Relaxed structures from a DFT study of one Re atom on free-standing graphene with a four-atom hole (one C and its three neighbours)

They can include metastable forms and reference structures, such as a clean host or a free molecule. Learned potentials proposed many of the starting structures, and made any amorphous part.

A slab (C68Re, net moment 3 μB), relaxed in r2SCAN+rVV10:
69
Lattice="14.7285 0 0 -7.3642 12.7552 0 0 0 14" pbc="T T F"
C 2.198 0.014 7.024
C 4.795 0.016 7.029
C 7.362 0.013 7.031
C 9.929 0.016 7.029
C 12.525 0.013 7.024
C 2.202 1.432 7.033
C 4.798 1.422 7.034
C 7.362 1.418 7.034
C 9.926 1.422 7.033
C 12.521 1.432 7.032
C 3.526 2.126 7.033
C 6.086 2.105 7.033
C 8.638 2.105 7.033
C 11.197 2.126 7.033
C -0.956 2.235 7.033
C 0.951 2.235 7.033
C 3.61 3.535 7.028
C 6.107 3.511 7.025
C 8.617 3.512 7.025
C 11.113 3.535 7.028
C -1.166 3.615 7.03
C 1.161 3.616 7.03
C 4.867 4.216 7.021
C 7.362 4.2 7.018
C 9.856 4.216 7.021
C -2.418 4.282 7.025
C 2.413 4.282 7.025
C -0.002 4.395 7.027
C 4.88 5.626 7.007
C 7.362 5.606 7
C 9.843 5.626 7.007
C -2.442 5.704 7.016
C 2.436 5.704 7.016
C -0.002 5.776 7.02
C 6.117 6.301 6.994
C 8.606 6.301 6.994
C -3.679 6.383 7.006
C 3.674 6.383 7.007
C -1.239 6.458 7.015
C 1.234 6.458 7.016
C 6.12 7.702 6.978
C 8.603 7.702 6.978
C -3.698 7.807 6.999
C 3.693 7.807 6.999
C -1.244 7.867 7.011
C 1.239 7.867 7.011
C 7.362 8.334 6.966
C 4.932 8.485 6.986
C 9.791 8.485 6.986
C -2.487 8.554 7.006
C -0.003 8.571 7.013
C 2.482 8.554 7.006
C 7.362 9.703 6.966
C -4.98 9.92 6.99
C 4.974 9.92 6.99
C -2.512 9.975 7.01
C -0.003 9.982 7.016
C 2.507 9.975 7.01
C 6.249 10.528 6.981
C 8.474 10.528 6.981
C -3.771 10.664 7.008
C -1.262 10.675 7.018
C 1.257 10.675 7.018
C 3.765 10.663 7.008
C -3.862 12.091 7.021
C -1.282 12.083 7.027
C 1.277 12.084 7.027
C 3.858 12.091 7.021
Re 7.36 12.254 7.01

A slab (C68Re, net moment 3 μB), relaxed in r2SCAN+rVV10:
69
Lattice="14.7285 0 0 -7.3642 12.7552 0 0 0 14" pbc="T T F"
C 4.918 0.035 6.998
C 2.491 0.154 6.992
Re 0.44 0.256 6.992
C 12.392 1.196 6.995
C 7.42 1.419 7.002
C 9.866 1.365 7
C 2.649 1.53 6.997
C 5.003 1.455 7.001
C 13.622 1.903 6.993
C 11.129 1.997 6.994
C 1.378 2.082 6.997
C 8.648 2.113 6.999
C 3.835 2.215 7.002
C 6.218 2.154 7.002
C -1.171 3.37 6.992
C 11.102 3.449 6.989
C 1.267 3.489 7.002
C 8.638 3.539 6.995
C 3.761 3.606 7.007
C 6.197 3.578 7.004
C 12.321 4.15 6.989
C 0.019 4.164 6.999
C 2.489 4.243 7.008
C 9.867 4.223 6.989
C 4.973 4.309 7.008
C 7.415 4.282 6.999
C -2.455 5.609 6.989
C -0.014 5.598 7.002
C 2.457 5.656 7.012
C 4.939 5.718 7.011
C 7.384 5.713 6.999
C 9.824 5.672 6.987
C -1.245 6.331 6.996
C 1.204 6.331 7.01
C 3.681 6.384 7.014
C 6.153 6.434 7.006
C 8.591 6.434 6.991
C 11.04 6.375 6.986
C -3.735 7.826 6.988
C -1.275 7.768 6.999
C 1.178 7.75 7.012
C 3.649 7.795 7.014
C 6.115 7.863 7.006
C 8.538 7.891 6.991
C -2.505 8.512 6.993
C -0.053 8.474 7.008
C 2.395 8.459 7.013
C 4.869 8.527 7.012
C 7.293 8.641 6.998
C 9.754 8.597 6.988
C -2.523 9.945 6.995
C -0.064 9.901 7.009
C 2.367 9.871 7.013
C 4.82 9.944 7.012
C -5.032 10.056 6.989
C 7.231 10.134 6.997
C -1.281 10.633 7.002
C 1.159 10.601 7.012
C 3.563 10.561 7.014
C -3.749 10.691 6.991
C 5.91 10.818 7.004
C 8.458 10.847 6.991
C 1.211 12.019 7.01
C 3.657 11.959 7.009
C -3.71 12.11 6.993
C -1.239 12.056 7.002
C 4.958 12.466 7.001
C 2.454 12.71 7.007
C 0.004 12.752 7.005
